Relaxed structures from a DFT study of an O vacancy holding one H in amorphous InGaZnO4

They can include metastable forms and reference structures, such as a clean host or a free molecule. Learned potentials proposed many of the starting structures, and made any amorphous part.

A periodic cell (24 Ga, 1 H, 24 In, 95 O and 24 Zn atoms, charge -1), relaxed in HSE06:
168
Lattice="12.855 0 0 0 12.855 0 0 0 12.855" pbc="T T T"
O 5.509 7.554 0.243
O 0.885 7.653 0.326
O 11.259 8.548 0.329
In 2.882 7.94 0.434
O 8.277 7.891 0.51
O 3.001 10.002 0.548
O 9.222 5.164 0.804
Zn 4.725 10.929 0.887
In 7.953 11.633 0.923
O 0.628 4.061 1.03
O 0.263 10.895 1.046
Ga 5.923 0.869 1.107
Zn 11.265 10.417 1.102
Ga 6.689 8.774 1.165
Zn 8.151 3.592 1.3
Ga 10.331 0.956 1.404
In 11.402 4.349 1.429
Zn 0.71 0.493 1.488
In 5.199 5.862 1.458
Zn 2.277 3.251 1.685
Zn 9.512 6.858 1.651
O 4.451 1.779 1.823
O 10.014 2.739 1.838
Zn 12.565 7.452 1.768
O 2.322 12.274 2.04
O 7.084 2.024 2.106
O 3.466 6.947 2.13
O 6.125 12.148 2.061
O 11.801 0.279 2.192
O 6.684 4.645 2.204
O 5.267 9.522 2.234
O 11.26 6.228 2.315
O 7.829 9.976 2.278
O 9.091 12.777 2.345
O 3.724 4.317 2.67
In 1.456 10.561 2.761
O 1.605 1.84 2.914
O 10.602 10.382 2.987
In 5.538 3.097 3.125
O 6.161 7.029 3.091
O 0.394 8.646 3.172
In 3.367 0.699 3.265
H 9.411 7.848 3.251
Ga 2.998 5.737 3.497
Ga 9.105 9.397 3.458
Zn 7.91 0.896 3.559
O 11.892 3.708 3.6
Zn 4.629 8.237 3.58
In 6.227 10.832 3.683
O 1.223 6.111 3.755
Zn 11.033 12.26 3.792
Zn 10.185 2.687 3.873
Ga 7.065 5.681 3.939
O 2.781 9.387 3.866
Zn 11.914 9.543 4.19
O 0.066 11.268 4.339
Ga 1.709 7.925 4.36
O 4.316 12.059 4.423
In 0.259 1.935 4.497
Ga 0.033 4.945 4.545
In 9.775 5.51 4.544
O 4.44 2.019 4.617
O 11.181 1.203 4.714
O 8.496 2.355 4.692
O 3.48 6.972 4.824
O 6.257 4.264 4.854
O 8.126 9.805 4.948
O 7.005 12.523 4.889
O 5.417 9.466 5.105
Zn 3.688 10.429 5.279
O 1.086 3.663 5.372
O 11.664 5.893 5.513
O 7.855 6.652 5.463
O 10.965 8.977 5.701
In 5.288 0.485 5.815
Zn 4.781 3.596 5.934
O 10.049 11.88 5.882
O 1.014 0.65 5.964
Zn 8.163 11.485 6.037
Ga 0.646 11.747 6.03
O 1.115 8.11 6.08
In 6.997 8.505 6.186
O 2.211 10.908 6.424
Zn 10.505 0.9 6.539
Zn 12.123 7.62 6.469
In 7.84 2.939 6.55
O 9.446 4.625 6.558
O 3.497 4.759 6.626
Ga 10.748 10.44 6.775
In 3.937 6.792 6.94
O 5.762 2.241 6.979
Ga 1.923 3.882 7.027
Ga 8.069 5.772 7.161
Ga 1.954 9.295 7.214
O 5.936 7.041 7.303
O 8.709 1.188 7.371
O 3.819 9.016 7.434
O 12.397 11.003 7.377
Zn 11.373 5.161 7.492
O 7.128 10.358 7.488
O 11.831 1.818 7.622
O 4.651 12.639 7.648
O 0.603 4.83 7.849
Zn 0.87 1.191 7.897
O 2.501 2.34 7.871
O 7.29 4.342 8.087
O 11.504 7.016 8.134
O 8.375 7.297 8.126
In 5.114 10.697 8.216
O 9.785 9.999 8.251
In 4.424 1.859 8.608
O 2.845 6.797 8.704
O 1.254 9.153 8.846
Zn 6.72 7.208 9.146
In 10.053 8.022 9.122
Ga 8.233 10.628 9.132
Ga 8.539 1.058 9.174
Ga 11.428 2.63 9.187
O 11.094 4.435 9.298
O 1.018 12.57 9.255
In 1.207 5.879 9.497
In 12.694 10.54 9.541
O 6.854 1.589 9.728
Zn 2.77 12.07 9.733
In 3.157 8.592 9.772
O 3.809 10.538 9.831
O 9.875 2.012 9.94
O 6.478 11.217 9.852
O 8.959 12.228 9.916
O 4.713 3.472 9.999
In 6.773 3.816 10.09
O 5.398 8.213 10.147
O 0.05 2.162 10.19
O 4.036 0.692 10.324
O 8.283 9.187 10.35
O 11.297 9.088 10.504
O 6.683 5.929 10.689
O 1.903 4.46 10.847
Ga 11.149 5.478 10.818
O 11.815 12.028 10.806
O 12.649 6.572 10.852
In 6.041 0.048 10.969
Ga 0.293 0.456 10.957
O 9.754 6.686 10.955
Zn 6.369 9.595 11.034
O 0.909 9.703 11.293
Ga 3.581 3.962 11.382
Ga 5.116 6.755 11.443
O 3.28 7.312 11.395
Ga 10.117 12.313 11.394
Zn 9.703 2.759 11.732
O 1.967 12.376 11.714
O 8.013 3.7 11.759
Ga 12.615 8.266 11.781
In 0.551 3.279 11.966
Zn 8.323 5.704 11.977
In 9.564 8.831 11.979
Ga 3.253 0.822 12.093
O 11.309 4.063 12.057
O 4.599 5.117 12.389
O 10.082 0.952 12.454
O 2.893 2.569 12.478
O 7.216 0.425 12.619
O 0.322 1.293 12.633
Ga 1.55 10.787 12.598
O 9.702 10.965 12.668
O 4.67 12.728 12.729
O 6.509 10.256 12.787

A periodic cell (24 Ga, 24 In, 96 O and 24 Zn atoms), relaxed in r2SCAN:
168
Lattice="12.855 0 0 0 12.855 0 0 0 12.855" pbc="T T T"
O 5.319 7.593 0.225
O 8.133 7.763 0.288
O 11.062 8.304 0.333
O 0.786 7.519 0.415
In 2.819 7.934 0.444
O 2.833 10.014 0.633
O 9.491 5.343 0.761
Zn 4.646 10.832 0.754
O 0.552 4.119 1.012
In 8.016 11.548 0.965
Ga 6.039 0.892 1.089
Zn 11.247 10.136 1.089
O 0.13 10.935 1.09
Zn 8.142 3.822 1.243
In 11.311 4.364 1.234
Ga 6.624 8.621 1.253
In 4.89 5.854 1.449
Zn 0.706 0.53 1.534
Zn 9.57 7.089 1.494
Ga 10.399 1.052 1.624
O 4.548 1.754 1.787
O 10.046 2.839 1.946
O 7.22 2.141 1.987
Zn 2.04 3.575 2.039
O 6.528 4.739 1.996
Zn 0.089 6.904 2.025
O 2.246 12.313 2.103
O 3.396 7.112 2.236
O 5.225 9.694 2.218
O 7.859 9.835 2.284
O 6.503 12.363 2.252
O 9.256 12.73 2.506
O 11.897 0.565 2.658
O 3.655 4.362 2.71
In 1.456 10.498 2.732
O 6.332 7.278 2.809
O 1.539 1.93 2.944
O 11.881 5.526 2.919
O 10.64 10.25 2.955
In 5.611 3.124 3.062
In 3.351 0.785 3.235
O 0.499 8.429 3.184
O 9.814 7.641 3.287
Zn 7.781 0.802 3.481
O 8.708 4.89 3.533
Zn 4.643 8.286 3.468
Ga 9.126 9.315 3.504
Ga 7.026 5.775 3.702
In 6.23 10.869 3.689
Zn 10.894 12.041 3.756
Zn 9.382 3.088 3.924
O 2.825 9.448 3.89
O 1.604 5.993 4.008
Zn 11.933 9.274 4.123
In 12.776 1.774 4.34
Ga 3.439 5.389 4.252
Ga 1.95 7.846 4.325
O 0.026 11.081 4.311
O 4.365 12.13 4.376
O 5.563 4.825 4.54
Ga 0.049 5.147 4.455
O 4.479 2.069 4.58
O 7.672 2.42 4.705
O 10.758 2.078 4.834
In 9.835 6.13 4.752
O 3.764 7.119 4.915
O 8.285 9.779 5.044
O 7.065 12.459 4.972
O 5.462 9.509 5.121
O 0.685 3.582 5.178
Zn 3.732 10.513 5.246
O 7.782 6.693 5.337
O 11.736 5.972 5.605
O 10.207 11.952 5.739
In 5.372 0.545 5.782
O 11.046 8.878 5.753
O 0.694 0.594 5.874
Zn 4.847 3.58 5.906
Ga 0.623 11.651 5.958
O 3.279 4.722 6.097
O 1.307 8.102 6.075
Zn 8.273 11.487 6.065
In 7.022 8.541 6.217
O 2.271 10.995 6.434
Zn 10.527 1.027 6.469
O 9.358 4.763 6.492
Zn 12.365 7.663 6.589
In 7.872 2.904 6.715
Ga 10.796 10.432 6.699
Ga 1.746 3.783 6.758
O 5.721 2.324 7.027
In 4.001 6.855 6.985
Ga 7.873 5.821 7.113
Ga 2.023 9.364 7.207
O 6.034 6.922 7.346
O 8.749 1.133 7.42
Zn 11.36 5.131 7.447
O 12.445 10.907 7.363
O 3.882 9.04 7.517
O 7.152 10.399 7.488
O 4.673 12.697 7.622
O 11.812 1.731 7.707
O 2.432 2.306 7.654
O 0.597 4.81 7.714
Zn 0.821 1.104 7.849
O 8.401 7.38 7.987
O 7.315 4.348 8.157
O 11.653 6.977 8.189
O 9.819 10.058 8.204
In 5.121 10.754 8.231
In 4.318 1.835 8.584
O 2.894 6.703 8.692
O 1.292 9.151 8.839
In 10.102 8.008 9.019
Ga 8.239 10.627 9.117
Ga 8.599 1.01 9.246
O 11.088 4.374 9.222
Zn 6.877 7.32 9.245
Ga 11.453 2.575 9.26
O 1.004 12.53 9.256
In 1.149 5.854 9.41
In 12.666 10.49 9.557
O 6.936 1.624 9.79
In 3.174 8.576 9.758
Zn 2.733 12.021 9.763
O 4.694 3.453 9.938
O 3.833 10.545 9.899
O 6.489 11.21 9.859
O 8.977 12.183 10.003
O 9.935 1.917 10.075
O 5.383 8.202 10.139
O 0.118 2.116 10.206
In 6.762 3.826 10.174
O 8.192 9.107 10.231
O 4.047 0.643 10.334
O 11.246 9.047 10.508
Ga 11.089 5.416 10.749
O 6.669 5.948 10.696
O 1.863 4.455 10.78
O 9.707 6.642 10.806
O 12.612 6.488 10.861
O 11.82 11.987 10.87
In 6.062 0.043 10.967
Ga 0.285 0.427 11.004
Zn 6.297 9.607 11.072
Ga 3.533 3.923 11.309
Ga 5.05 6.747 11.427
O 3.186 7.306 11.378
O 0.804 9.599 11.366
Ga 10.14 12.316 11.502
Zn 9.647 2.679 11.836
Ga 12.531 8.119 11.846
O 1.922 12.357 11.752
O 8.048 3.791 11.893
In 9.477 8.813 11.861
In 0.621 3.219 11.977
O 11.303 3.969 11.953
Zn 8.28 5.867 12.001
Ga 3.281 0.764 12.123
O 2.817 2.5 12.334
O 4.527 5.092 12.32
O 7.278 0.354 12.604
Ga 1.4 10.777 12.612
O 10.109 0.911 12.659
O 0.176 1.26 12.714
O 9.711 10.877 12.68
O 6.503 10.212 12.832
O 4.693 12.646 12.786

A periodic cell (24 Ga, 1 H, 24 In, 95 O and 24 Zn atoms, charge +1), relaxed in r2SCAN:
168
Lattice="12.855 0 0 0 12.855 0 0 0 12.855" pbc="T T T"
O 5.438 7.539 0.13
O 0.746 7.627 0.261
O 11.199 8.656 0.285
In 2.749 7.845 0.39
O 8.28 7.386 0.536
O 2.757 9.896 0.646
O 0.783 3.967 1.038
In 7.957 11.538 0.992
Ga 5.871 0.801 1.073
Zn 11.274 10.462 1.124
O 0.237 11.152 1.054
Zn 8.006 3.444 1.206
Zn 4.286 11.085 1.199
In 5.078 5.79 1.291
Ga 6.64 8.552 1.279
Zn 0.648 0.39 1.45
Ga 10.306 1.063 1.441
In 11.636 4.252 1.506
Zn 2.42 3.016 1.586
O 9.9 2.893 1.744
Zn 12.393 7.531 1.692
O 4.37 1.714 1.787
O 6.577 4.569 1.919
O 2.667 12.093 2.029
O 6.116 12.092 2.015
O 7.03 1.929 2.107
O 11.182 6.157 2.067
O 3.429 6.902 2.088
Zn 9.415 6.93 2.086
O 5.171 9.548 2.095
O 11.799 0.559 2.367
O 7.777 9.852 2.443
O 9.118 12.805 2.388
O 3.687 4.258 2.554
In 1.534 10.482 2.694
O 1.574 1.651 2.833
O 6.242 7.119 2.788
In 5.484 3.079 3.049
O 10.559 10.394 2.993
O 8.809 5.237 3.146
O 0.374 8.622 3.11
In 3.357 0.64 3.37
Ga 9.183 9.073 3.367
Ga 2.985 5.648 3.452
Zn 4.609 8.19 3.467
Zn 7.884 0.894 3.596
O 11.778 3.767 3.623
In 6.158 10.806 3.62
Ga 7.055 5.663 3.67
O 1.215 6.065 3.725
Zn 10.749 12.33 3.766
Zn 9.959 2.904 3.864
O 2.831 9.324 3.882
Zn 11.934 9.624 4.129
O 0.168 11.245 4.249
In 0.066 1.854 4.302
Ga 1.708 7.87 4.293
O 4.392 11.961 4.491
O 4.489 1.954 4.613
O 5.977 4.473 4.595
Ga 0.05 4.914 4.573
O 10.919 1.349 4.699
O 8.264 2.483 4.662
In 9.865 5.968 4.744
O 3.505 6.908 4.748
O 7.099 12.404 4.862
O 5.587 9.327 4.991
O 8.624 9.445 5.167
O 1.045 3.549 5.279
Zn 3.796 10.279 5.338
O 7.862 6.537 5.354
O 11.779 6.046 5.48
H 10.047 8.967 5.599
In 5.405 0.442 5.824
O 11.05 9.047 5.792
O 10.07 11.916 5.8
O 0.897 0.699 5.865
Zn 4.796 3.602 5.863
Ga 0.73 11.77 5.922
O 1.136 8.189 6.009
Zn 8.221 11.273 5.951
In 7.075 8.415 6.199
O 2.297 10.997 6.418
Zn 10.485 0.942 6.531
O 9.515 4.717 6.499
In 7.878 2.891 6.634
O 3.462 4.702 6.586
Zn 12.329 7.617 6.657
O 5.797 2.278 6.939
Ga 1.878 3.813 6.936
In 3.931 6.746 6.867
Ga 10.815 10.632 6.852
Ga 8.008 5.756 7.139
O 5.965 6.891 7.242
O 3.877 9.034 7.212
Ga 2.003 9.361 7.155
O 12.492 11.067 7.326
O 8.722 1.151 7.429
Zn 11.327 5.145 7.507
O 7.145 10.333 7.466
O 11.784 1.807 7.655
O 0.571 4.874 7.698
O 4.755 12.656 7.68
Zn 0.812 1.168 7.821
O 2.448 2.299 7.84
O 8.346 7.358 8.008
O 7.412 4.308 8.146
O 11.37 7.011 8.097
O 9.81 10.097 8.246
In 5.133 10.659 8.204
In 4.404 1.861 8.548
O 2.828 6.848 8.632
O 1.184 9.125 8.729
Zn 6.688 7.253 9.075
Ga 8.233 10.646 9.141
Ga 8.562 1.078 9.242
Ga 11.404 2.64 9.213
In 9.996 8.066 9.174
O 0.993 12.595 9.223
O 11.152 4.454 9.332
In 1.188 5.861 9.408
In 12.683 10.562 9.507
Zn 2.756 12.1 9.641
O 3.73 10.526 9.724
O 6.903 1.663 9.831
In 2.996 8.618 9.802
O 4.737 3.475 9.902
O 6.469 11.132 9.899
O 9.813 2.145 10
O 8.931 12.248 9.986
O 5.351 8.239 10.086
O 0.021 2.172 10.206
In 6.8 3.834 10.171
O 4.055 0.671 10.286
O 8.334 9.122 10.277
O 11.313 9.138 10.449
O 6.658 5.948 10.597
O 1.877 4.431 10.748
Ga 11.14 5.508 10.845
O 12.637 6.592 10.768
O 11.803 12.041 10.81
In 6.049 0.022 10.948
Ga 0.29 0.458 10.939
O 9.73 6.693 10.977
Zn 6.393 9.505 11.076
Ga 3.553 3.912 11.247
O 0.95 9.664 11.221
Ga 5.032 6.757 11.33
O 3.185 7.264 11.336
Ga 10.123 12.338 11.453
Ga 12.526 8.283 11.697
O 1.959 12.339 11.667
Zn 9.755 2.841 11.814
In 0.577 3.265 11.946
Ga 3.261 0.764 12.043
O 8.111 3.949 12.04
Zn 8.16 5.974 11.967
In 9.339 8.873 12.149
O 11.293 4.142 12.158
O 4.575 5.082 12.217
O 2.905 2.525 12.38
O 10.103 1.012 12.485
Ga 1.456 10.781 12.549
O 7.214 0.347 12.628
O 0.323 1.268 12.632
O 9.747 11.025 12.744
O 4.644 12.616 12.702
O 7.193 9.809 12.752

A periodic cell (24 Ga, 1 H, 24 In, 95 O and 24 Zn atoms, charge +1), relaxed in HSE06:
168
Lattice="12.855 0 0 0 12.855 0 0 0 12.855" pbc="T T T"
O 5.519 7.507 0.126
O 0.711 7.581 0.24
O 11.192 8.677 0.269
In 2.692 7.824 0.378
O 8.302 7.383 0.519
O 2.731 9.863 0.662
O 0.769 3.943 1.025
In 7.956 11.529 1.002
Ga 5.866 0.777 1.089
Zn 11.268 10.474 1.133
O 0.24 11.158 1.08
Zn 7.982 3.425 1.187
Zn 4.273 11.056 1.2
In 5.112 5.797 1.285
Ga 6.66 8.551 1.281
Ga 10.265 1.069 1.448
Zn 0.601 0.395 1.454
In 11.632 4.24 1.49
Zn 2.401 3.01 1.597
O 9.886 2.9 1.738
Zn 12.373 7.541 1.689
O 4.365 1.694 1.792
O 6.574 4.557 1.927
O 11.175 6.14 2.015
O 3.451 6.892 2.041
O 2.682 12.063 2.041
O 6.133 12.075 2.026
O 7.006 1.925 2.116
Zn 9.401 6.872 2.052
O 5.187 9.537 2.088
O 11.754 0.544 2.351
O 9.09 12.809 2.398
O 7.781 9.829 2.454
O 3.675 4.251 2.554
In 1.531 10.481 2.707
O 1.558 1.627 2.848
O 6.256 7.096 2.806
In 5.46 3.076 3.035
O 10.538 10.384 2.999
O 0.367 8.624 3.111
O 8.819 5.23 3.194
In 3.351 0.628 3.355
Ga 2.991 5.666 3.414
Ga 9.174 9.061 3.401
Zn 4.62 8.186 3.459
Zn 7.858 0.895 3.613
O 11.797 3.768 3.594
In 6.154 10.798 3.621
Ga 7.06 5.639 3.699
O 1.231 6.075 3.696
Zn 10.729 12.345 3.768
Zn 9.954 2.948 3.878
O 2.822 9.312 3.87
Zn 11.928 9.636 4.122
O 0.17 11.245 4.25
In 0.068 1.877 4.326
Ga 1.7 7.871 4.298
Ga 0.042 4.938 4.53
O 4.38 11.959 4.48
O 4.477 1.938 4.6
O 5.974 4.437 4.587
O 10.928 1.374 4.694
O 8.272 2.471 4.696
In 9.876 6.091 4.727
O 3.501 6.907 4.727
O 7.069 12.402 4.883
O 5.587 9.332 4.982
O 8.602 9.435 5.193
O 1.008 3.579 5.291
Zn 3.785 10.272 5.326
O 11.812 6.135 5.378
O 7.857 6.515 5.396
H 10.051 8.992 5.614
In 5.361 0.43 5.818
Zn 4.763 3.599 5.843
O 11.045 9.084 5.794
O 10.058 11.926 5.811
O 0.875 0.701 5.872
Ga 0.715 11.775 5.921
O 1.16 8.19 6.026
Zn 8.205 11.267 5.963
In 7.052 8.397 6.202
O 2.281 11.003 6.391
Zn 10.474 0.972 6.523
O 9.644 4.782 6.466
In 7.795 2.838 6.634
O 3.443 4.715 6.574
Zn 12.321 7.634 6.627
In 3.896 6.758 6.842
O 5.741 2.269 6.947
Ga 1.863 3.834 6.932
Ga 10.812 10.655 6.867
Ga 8.17 5.726 7.151
O 5.891 6.965 7.229
O 3.867 9.071 7.227
Ga 1.999 9.389 7.164
O 12.492 11.068 7.339
O 8.716 1.163 7.443
Zn 11.368 5.165 7.516
O 7.13 10.329 7.484
O 11.783 1.801 7.668
O 0.583 4.9 7.72
O 4.738 12.657 7.674
Zn 0.808 1.16 7.831
O 2.434 2.317 7.833
O 8.331 7.328 8.036
O 7.467 4.293 8.108
O 11.338 7.04 8.058
O 9.787 10.096 8.231
In 5.146 10.681 8.211
In 4.36 1.852 8.553
O 2.834 6.845 8.627
O 1.245 9.177 8.767
Zn 6.634 7.181 9.033
Ga 8.239 10.652 9.149
Ga 11.413 2.643 9.217
In 9.988 8.072 9.172
O 1.013 12.59 9.243
Ga 8.584 1.079 9.253
O 11.158 4.452 9.332
In 1.222 5.857 9.431
In 12.696 10.561 9.528
O 3.777 10.517 9.745
Zn 2.765 12.068 9.69
In 3.075 8.605 9.763
O 6.932 1.664 9.853
O 4.747 3.449 9.91
O 6.486 11.15 9.911
O 9.833 2.141 10.004
O 8.949 12.251 9.986
O 5.376 8.219 10.101
O 0.027 2.171 10.211
In 6.807 3.815 10.151
O 4.071 0.665 10.296
O 8.362 9.143 10.295
O 11.323 9.135 10.416
O 6.647 5.906 10.574
O 12.643 6.598 10.735
O 1.895 4.425 10.762
Ga 11.156 5.508 10.835
O 11.804 12.052 10.807
Ga 0.298 0.455 10.936
In 6.06 0.031 10.958
O 9.747 6.688 10.96
Zn 6.422 9.504 11.067
Ga 3.572 3.902 11.26
Ga 5.048 6.755 11.345
O 3.212 7.3 11.343
O 0.904 9.687 11.259
Ga 10.128 12.344 11.459
Ga 12.511 8.286 11.683
O 1.975 12.328 11.684
Zn 9.765 2.847 11.809
In 0.586 3.258 11.94
Zn 8.169 5.973 11.925
O 8.108 3.942 12.026
Ga 3.272 0.756 12.055
O 11.309 4.143 12.148
O 4.567 5.093 12.224
In 9.335 8.887 12.162
O 2.926 2.517 12.382
O 10.093 1.014 12.492
O 7.204 0.332 12.643
O 0.357 1.266 12.62
Ga 1.451 10.784 12.574
O 4.65 12.607 12.709
O 7.215 9.806 12.759
O 9.744 11.039 12.752

A periodic cell (24 Ga, 1 H, 24 In, 95 O and 24 Zn atoms, charge +1), relaxed in r2SCAN:
168
Lattice="12.855 0 0 0 12.855 0 0 0 12.855" pbc="T T T"
O 5.601 7.498 0.098
O 0.652 7.605 0.409
In 2.665 7.854 0.358
O 10.995 8.618 0.37
O 8.338 7.452 0.459
O 2.701 9.891 0.685
O 0.783 4.02 1.027
In 7.961 11.563 0.996
Ga 5.836 0.752 1.136
Zn 7.9 3.327 1.058
O 0.172 11.175 1.109
Ga 6.718 8.585 1.219
Zn 11.232 10.441 1.182
In 5.183 5.812 1.3
Zn 4.258 11.051 1.275
Zn 0.603 0.42 1.462
Ga 10.257 1.131 1.518
In 11.623 4.154 1.499
Zn 9.926 7.383 1.549
Zn 2.421 3.036 1.575
O 4.36 1.721 1.808
O 9.817 2.962 1.752
O 6.707 4.601 1.979
O 3.482 6.939 2.014
O 2.62 12.1 2.036
O 7.002 1.924 2.12
O 11.17 6.088 2.131
Zn 12.827 7.059 2.064
O 5.253 9.558 2.088
O 6.186 12.069 2.104
O 7.896 9.755 2.303
O 11.779 0.65 2.422
O 9.105 12.823 2.432
O 3.728 4.288 2.493
H 9.145 5.082 2.6
In 1.476 10.493 2.722
O 1.543 1.696 2.827
O 6.264 7.112 2.828
O 10.549 10.411 3.04
In 5.495 3.105 3.065
O 0.391 8.597 3.219
Ga 2.979 5.687 3.338
In 3.306 0.672 3.367
Zn 4.607 8.226 3.426
O 8.909 5.082 3.534
O 1.18 6.059 3.527
Ga 9.182 9.159 3.518
Zn 7.869 0.917 3.634
O 11.788 3.742 3.609
In 6.316 10.732 3.697
Ga 7.053 5.704 3.785
O 2.831 9.35 3.848
Zn 10.733 12.352 3.811
Zn 9.914 3.092 4.085
Zn 11.908 9.586 4.191
In 0 1.867 4.301
O 0.102 11.254 4.253
Ga 1.752 7.904 4.374
Ga 0.03 4.933 4.535
O 4.355 12.021 4.452
O 4.434 2.017 4.613
O 5.946 4.491 4.622
In 9.988 6.653 4.628
O 10.834 1.402 4.748
O 8.188 2.499 4.73
O 3.439 6.888 4.703
O 7.034 12.5 4.924
O 5.411 9.347 5.013
O 8.149 9.75 4.964
O 1.015 3.584 5.279
O 11.934 6.272 5.283
O 7.833 6.631 5.343
Zn 3.726 10.379 5.277
O 11.017 8.9 5.736
In 5.29 0.469 5.821
O 10.076 11.864 5.815
O 0.813 0.693 5.866
Zn 4.715 3.644 5.858
Ga 0.627 11.762 5.944
O 1.304 8.105 6.141
Zn 8.183 11.445 6.065
In 6.966 8.466 6.197
O 9.807 5.056 6.334
O 2.241 11.018 6.372
Zn 10.471 0.875 6.567
O 3.405 4.736 6.616
Zn 12.343 7.706 6.623
In 7.704 2.741 6.679
Ga 10.761 10.424 6.746
Ga 1.828 3.838 6.944
In 3.819 6.79 6.863
O 5.659 2.3 6.987
Ga 8.256 5.743 7.039
O 5.832 7.008 7.22
Ga 1.972 9.447 7.231
O 12.428 10.964 7.32
O 8.662 1.039 7.445
O 3.832 9.103 7.426
Zn 11.394 5.237 7.484
O 7.119 10.384 7.481
O 11.748 1.766 7.682
O 0.534 4.885 7.725
O 4.652 12.684 7.687
Zn 0.779 1.149 7.829
O 2.379 2.311 7.836
O 7.564 4.31 8.047
O 8.338 7.339 7.963
O 11.565 7.081 8.203
In 5.108 10.726 8.245
O 9.816 10.071 8.255
In 4.288 1.852 8.589
O 2.783 6.821 8.665
O 1.243 9.245 8.857
Zn 6.657 7.19 8.994
In 9.985 8.027 9.135
Ga 8.228 10.651 9.116
Ga 11.399 2.66 9.207
O 0.99 12.589 9.239
Ga 8.569 1.043 9.27
O 11.145 4.47 9.313
In 1.1 5.926 9.429
In 12.581 10.527 9.556
In 3.14 8.607 9.727
Zn 2.715 12.033 9.725
O 6.916 1.671 9.834
O 4.725 3.473 9.904
O 3.812 10.554 9.896
O 6.481 11.198 9.891
O 9.819 2.128 10.007
O 8.945 12.23 10.024
In 6.804 3.824 10.103
O 5.364 8.203 10.072
O 0.02 2.191 10.203
O 8.246 9.097 10.189
O 4.031 0.669 10.344
O 6.645 5.911 10.533
O 11.162 9.117 10.566
O 1.875 4.479 10.753
Ga 11.108 5.491 10.841
O 11.786 12.073 10.817
Ga 0.287 0.475 10.936
O 9.689 6.645 10.899
O 12.601 6.586 10.889
In 6.023 0.044 10.982
Zn 6.332 9.543 11.025
Ga 3.551 3.94 11.255
Ga 5.051 6.749 11.335
O 3.215 7.309 11.35
O 0.741 9.662 11.364
Ga 10.127 12.4 11.488
O 1.926 12.336 11.711
Zn 9.746 2.851 11.807
Ga 12.408 8.248 11.843
In 0.588 3.29 11.932
Zn 8.133 6.009 11.913
O 8.081 3.948 12.002
In 9.283 9.041 12.007
Ga 3.244 0.755 12.101
O 11.275 4.133 12.162
O 4.589 5.091 12.238
O 2.894 2.537 12.386
O 10.078 1.052 12.548
O 0.306 1.297 12.635
Ga 1.393 10.793 12.601
O 7.179 0.382 12.661
O 7.184 9.885 12.673
O 9.759 11.078 12.765
O 4.618 12.589 12.771
